Relaxed point defects in TaS2Cl2 (C2/m)

Each is one defect in a periodic cell, named by the atoms that it adds and removes. Nearby atoms may have rearranged, and its site needn't be the most stable one. Unless it was free, the lattice is the bulk crystal's, which may come from another functional.

One interstitial H atom (Cl20HS20Ta10, charge +1), loosely relaxed in HSE06:
51
Lattice="-8.5336 0 6.2501 -7.013 -5.5422 -6.2199 7.013 -5.5422 6.2199" pbc="T T T"
S -6.828 -5.516 -4.195
S -9.487 -5.524 -1.981
S -3.254 -5.521 -1.987
Cl -4.285 -8.753 -1.411
Cl -4.324 -2.333 -1.413
S -4.913 -5.527 -0.86
S -11.13 -5.526 -0.84
Ta -9.318 -6.951 0.029
Ta -3.116 -6.944 0.022
Ta -9.318 -4.102 0.03
Ta -3.114 -4.103 0.026
Ta 0.008 -1.399 0.023
S -13.719 -5.524 0.925
S -7.506 -5.527 0.897
S -1.294 -5.529 0.891
Cl -1.901 -8.84 1.385
Cl -4.998 -7.853 1.44
Cl 1.221 -7.89 1.443
Cl -5.011 -3.212 1.444
Cl 1.193 -3.158 1.428
Cl -1.904 -2.251 1.417
Cl -8.12 -8.754 1.451
Cl -8.128 -2.3 1.453
S -9.15 -5.53 2.039
S -2.938 -5.53 2.036
S -5.595 -5.515 4.247
S 0.622 -5.529 4.229
Cl -6.603 -8.766 4.844
Cl -0.404 -8.751 4.819
Cl -3.503 -7.829 4.833
Cl -3.511 -3.211 4.831
Cl -6.628 -2.27 4.845
Cl -0.392 -2.308 4.821
Cl -9.706 -7.862 4.852
Cl -9.704 -3.202 4.854
S 5.105 -5.784 5.021
S -7.228 -5.524 5.407
S -1.023 -5.527 5.371
H 4.81 -4.506 5.379
Ta 0.783 -6.957 6.24
Ta 0.79 -4.109 6.242
Ta -8.475 -9.605 6.292
Ta -5.395 -6.941 6.251
Ta -5.41 -4.088 6.252
S 2.607 -5.54 7.096
S -3.614 -5.51 7.158
Cl -4.223 -8.746 7.675
Cl -4.226 -2.294 7.676
S -5.291 -5.515 8.259
S 0.975 -5.535 8.25
S -1.611 -5.457 10.469

One interstitial H atom (Cl20HS20Ta10, atomic moments summing to 0.7 μB), loosely relaxed in HSE06:
51
Lattice="-8.5336 0 6.2501 -7.013 -5.5422 -6.2199 7.013 -5.5422 6.2199" pbc="T T T"
S -6.842 -5.558 -4.184
S -9.489 -5.554 -1.951
S -3.238 -5.554 -1.981
Cl -4.3 -8.78 -1.384
Cl -4.3 -2.332 -1.384
S -11.137 -5.556 -0.813
S -4.882 -5.555 -0.836
Ta -0.027 -9.682 0.028
Ta -3.068 -6.976 0.03
Ta -3.066 -4.136 0.031
Ta -0.027 -1.43 0.026
Ta -9.327 -6.977 0.055
Ta -9.326 -4.135 0.056
S -13.748 -5.556 0.9
S -1.214 -5.557 0.899
S -7.521 -5.556 0.953
Cl -5.012 -7.872 1.448
Cl -5.013 -3.241 1.448
Cl -8.143 -8.794 1.464
Cl -1.912 -8.785 1.46
Cl 1.204 -7.967 1.475
Cl 1.205 -3.144 1.476
Cl -8.144 -2.318 1.464
Cl -1.912 -2.327 1.46
S -2.908 -5.558 2.018
S -9.181 -5.559 2.075
H -3.994 -5.554 3.945
S -5.324 -5.553 4.178
S 0.651 -5.553 4.248
Cl -6.642 -8.793 4.824
Cl -3.53 -7.957 4.819
Cl -9.723 -7.894 4.846
Cl -9.722 -3.218 4.846
Cl -3.53 -3.155 4.819
Cl -6.642 -2.318 4.824
Cl -0.397 -8.793 4.854
Cl -0.396 -2.318 4.854
S -1.005 -5.554 5.371
S 5.166 -5.556 5.383
S -7.374 -5.555 5.732
Ta -5.512 -7.02 6.2
Ta -5.511 -4.091 6.201
Ta 0.801 -6.982 6.258
Ta 0.803 -4.129 6.259
S -3.679 -5.556 6.977
S 2.609 -5.557 7.136
Cl -4.255 -8.759 7.666
Cl -4.255 -2.354 7.667
S -5.261 -5.558 8.21
S 0.958 -5.558 8.267
S -1.732 -5.553 10.479

One interstitial H atom (Cl20HS20Ta10, charge -1), loosely relaxed in HSE06:
51
Lattice="-8.5336 0 6.2501 -7.013 -5.5422 -6.2199 7.013 -5.5422 6.2199" pbc="T T T"
S -6.812 -5.557 -4.185
S -9.496 -5.554 -1.96
S -3.225 -5.554 -1.965
Cl -4.296 -8.775 -1.367
Cl -4.295 -2.336 -1.368
S -11.151 -5.555 -0.832
S -4.864 -5.555 -0.812
Ta -0.003 -9.684 0.025
Ta -3.042 -6.967 0.049
Ta -0.003 -1.429 0.025
Ta -9.348 -6.974 0.051
Ta -9.347 -4.137 0.051
Ta -3.041 -4.145 0.05
S -13.723 -5.556 0.89
S -7.527 -5.556 0.925
S -1.158 -5.557 0.884
Cl -8.128 -8.789 1.46
Cl -1.898 -8.784 1.47
Cl 1.205 -7.989 1.489
Cl -4.997 -7.875 1.457
Cl -4.998 -3.238 1.457
Cl 1.205 -3.123 1.49
Cl -8.128 -2.323 1.46
Cl -1.898 -2.329 1.471
S -2.863 -5.558 2.039
S -9.169 -5.558 2.068
H -4.07 -5.551 3.828
S -5.4 -5.552 4.122
S 0.656 -5.554 4.255
Cl -6.682 -8.781 4.808
Cl -3.528 -7.95 4.823
Cl -3.528 -3.161 4.825
Cl -6.681 -2.33 4.809
Cl -0.392 -8.785 4.856
Cl -9.74 -7.91 4.851
Cl -9.739 -3.203 4.852
Cl -0.391 -2.326 4.856
S -1.002 -5.554 5.38
S 5.172 -5.556 5.41
S -7.454 -5.555 5.67
Ta -5.54 -6.934 6.204
Ta -5.539 -4.177 6.206
Ta 0.807 -6.979 6.266
Ta 0.808 -4.133 6.267
S -3.674 -5.556 7.016
S 2.616 -5.557 7.146
Cl -4.234 -8.768 7.668
Cl -4.234 -2.343 7.67
S -5.274 -5.559 8.23
S 0.963 -5.558 8.276
S -1.745 -5.555 10.48
